Relaxed crystal structures

In4GeS8 (F-43m), relaxed in r2SCAN+rVV10:
{"group": "F-43m", "cell": {"a": 10.531}, "sites": [["Ge", "4a", 0, 0, 0], ["In", "16e", 0.6127, 0.6127, 0.6127], ["S", "16e", 0.8739, 0.8739, 0.8739], ["S", "16e", 0.3731, 0.3731, 0.3731]]}

GeS2 (Cmc21), relaxed in r2SCAN+rVV10:
{"group": "Cmc2_1", "cell": {"a": 3.471, "b": 13.735, "c": 5.838}, "sites": [["Ge", "4a", 0, 0.4227, 0], ["S", "4a", 0, 0.4246, 0.3824], ["S", "4a", 0, 0.8318, 0.8856]]}

GeS2 (Cmmm), relaxed in r2SCAN+rVV10:
{"group": "Cmmm", "cell": {"a": 10.503, "b": 7.846, "c": 3.458}, "sites": [["Ge", "4g", 0.1396, 0, 0], ["S", "4i", 0, 0.2136, 0], ["S", "4h", 0.2751, 0, 0.5]]}

GeS2 (Pbam), relaxed in r2SCAN+rVV10:
{"group": "Pbam", "cell": {"a": 6.505, "b": 12.762, "c": 3.464}, "sites": [["Ge", "4g", 0.1767, 0.9287, 0], ["S", "4g", 0.1595, 0.103, 0], ["S", "4h", 0.3481, 0.8601, 0.5]]}

GeS2 (Pmc21), relaxed in r2SCAN+rVV10:
{"group": "Pmc2_1", "cell": {"a": 3.466, "b": 6.764, "c": 11.793}, "sites": [["Ge", "2a", 0, 0.5278, 0.25], ["Ge", "2a", 0, 0.7849, 0.5058], ["S", "2a", 0, 0.4787, 0.4369], ["S", "2a", 0, 0.7856, 0.695], ["S", "2b", 0.5, 0.7007, 0.1833], ["S", "2b", 0.5, 0.9683, 0.4473]]}
